Relaxed crystal structures

K2LiRhH6 (P-3m1), relaxed in r2SCAN+rVV10:
{"group": "P-3m1", "cell": {"a": 5.658, "c": 4.849}, "sites": [["K", "2d", "1/3", "2/3", 0.2736], ["Li", "1a", 0, 0, 0], ["Rh", "1b", 0, 0, 0.5], ["H", "6i", 0.1386, 0.8614, 0.7005]]}

K2TaNbO6 (R3m), relaxed in r2SCAN+rVV10:
{"group": "R3m", "cell": {"a": 5.643, "c": 13.841}, "sites": [["K", "3a", 0, 0, 0.25], ["K", "3a", 0, 0, 0.75], ["Nb", "3a", 0, 0, 0.0039], ["Ta", "3a", 0, 0, 0.5037], ["O", "9b", 0.1666, 0.8334, 0.0785], ["O", "9b", 0.833, 0.167, 0.9117]]}

K2SnGeBr6 (R3), relaxed in r2SCAN+rVV10:
{"group": "R3", "cell": {"a": 7.736, "c": 20.391}, "sites": [["K", "3a", 0, 0, 0.282], ["K", "3a", 0, 0, 0.7815], ["Ge", "3a", 0, 0, -0.0032], ["Sn", "3a", 0, 0, 0.4948], ["Br", "9b", 0.3996, -0.0021, 0.2322], ["Br", "9b", 0.0214, 0.608, 0.7289]]}

K2TaNbO6 (Cm), relaxed in r2SCAN+rVV10:
{"group": "Cm", "cell": {"a": 5.655, "b": 5.648, "c": 7.972, "beta": 90.06}, "sites": [["K", "2a", 0.5, 0, 0.25], ["K", "2a", 0.5006, 0, 0.7498], ["Nb", "2a", 0.0146, 0, 0.9967], ["Ta", "2a", 0.0021, 0, 0.497], ["O", "4b", 0.2379, 0.2496, 0.0036], ["O", "4b", 0.2419, 0.2494, 0.5038], ["O", "2a", 0.9898, 0, 0.2541], ["O", "2a", 0.9899, 0, 0.7536]]}

KGeH3 (P21/m), relaxed in r2SCAN+rVV10:
{"group": "P2_1/m", "cell": {"a": 4.726, "b": 5.301, "c": 6.856, "beta": 109.88}, "sites": [["K", "2e", 0.3864, 0.25, 0.747], ["Ge", "2e", 0.0648, 0.25, 0.1798], ["H", "2e", 0.3942, 0.25, 0.1645], ["H", "4f", 0.1543, 0.0315, 0.3526]]}

K2SnGeH6 (Pm), relaxed in r2SCAN+rVV10:
{"group": "Pm", "cell": {"a": 4.838, "b": 5.419, "c": 7.021, "beta": 110.45}, "sites": [["K", "1a", 0.386, 0, 0.735], ["K", "1b", 0.6277, 0.5, 0.2622], ["Ge", "1a", 0.0659, 0, 0.1776], ["Sn", "1b", 0.9373, 0.5, 0.8336], ["H", "1a", 0.3841, 0, 0.1575], ["H", "2c", 0.1566, 0.2149, 0.3465], ["H", "1b", 0.5607, 0.5, 0.8268], ["H", "2c", 0.8461, 0.2636, 0.639]]}

K2SnSiH6 (Pm), relaxed in r2SCAN+rVV10:
{"group": "Pm", "cell": {"a": 4.839, "b": 5.359, "c": 6.955, "beta": 110.32}, "sites": [["K", "1a", 0.386, 0, 0.735], ["K", "1b", 0.6302, 0.5, 0.2609], ["Si", "1a", 0.0724, 0, 0.1794], ["Sn", "1b", 0.9353, 0.5, 0.8359], ["H", "1a", 0.3732, 0, 0.1517], ["H", "2c", 0.1559, 0.2109, 0.3412], ["H", "1b", 0.5567, 0.5, 0.8244], ["H", "2c", 0.8486, 0.2617, 0.6384]]}

K2GeH6 (Fm-3m), relaxed in r2SCAN+rVV10:
{"group": "Fm-3m", "cell": {"a": 7.781}, "sites": [["K", "8c", 0.25, 0.25, 0.25], ["Ge", "4a", 0, 0, 0], ["H", "24e", 0.2165, 0, 0]]}

K2PbGeH6 (Pm), relaxed in r2SCAN+rVV10:
{"group": "Pm", "cell": {"a": 4.843, "b": 5.48, "c": 7.1, "beta": 110.46}, "sites": [["K", "1a", 0.386, 0, 0.733], ["K", "1b", 0.633, 0.5, 0.2782], ["Ge", "1a", 0.0589, 0, 0.183], ["Pb", "1b", 0.941, 0.5, 0.8503], ["H", "1a", 0.37, 0, 0.1525], ["H", "2c", 0.1596, 0.2124, 0.3491], ["H", "1b", 0.5348, 0.5, 0.8264], ["H", "2c", 0.8485, 0.2588, 0.6451]]}

K2SnGeH6 (R3m), relaxed in r2SCAN+rVV10:
{"group": "R3m", "cell": {"a": 6.648, "c": 14.13}, "sites": [["K", "3a", 0, 0, 0.21], ["K", "3a", 0, 0, 0.7206], ["Ge", "3a", 0, 0, -0.0379], ["Sn", "3a", 0, 0, 0.456], ["H", "9b", 0.1161, 0.8839, 0.026], ["H", "9b", 0.1286, 0.8714, 0.5294]]}

K2SnGeH6 (Pmc21), relaxed in r2SCAN+rVV10:
{"group": "Pmc2_1", "cell": {"a": 5.533, "b": 6.992, "c": 8.781}, "sites": [["K", "2a", 0, 0.8954, 0.18], ["K", "2b", 0.5, 0.5919, 0.8], ["Ge", "2a", 0, 0.4045, 0.0207], ["Sn", "2b", 0.5, 0.0985, 0.9607], ["H", "2a", 0, 0.3203, 0.1896], ["H", "4c", 0.2091, 0.5564, 0.0609], ["H", "2b", 0.5, 0.1898, 0.7681], ["H", "4c", 0.2696, 0.9257, 0.91]]}

K2SnGeH6 (P21/m), relaxed in r2SCAN+rVV10:
{"group": "P2_1/m", "cell": {"a": 8.773, "b": 5.54, "c": 6.981, "beta": 90.55}, "sites": [["K", "2e", 0.1809, 0.25, 0.1613], ["K", "2e", 0.6993, 0.25, 0.3538], ["Ge", "2e", 0.0306, 0.25, 0.656], ["Sn", "2e", 0.5312, 0.25, 0.8485], ["H", "2e", 0.2001, 0.25, 0.5732], ["H", "4f", 0.0729, 0.0426, 0.8088], ["H", "2e", 0.7227, 0.25, 0.9437], ["H", "4f", 0.5807, 0.0184, 0.6767]]}
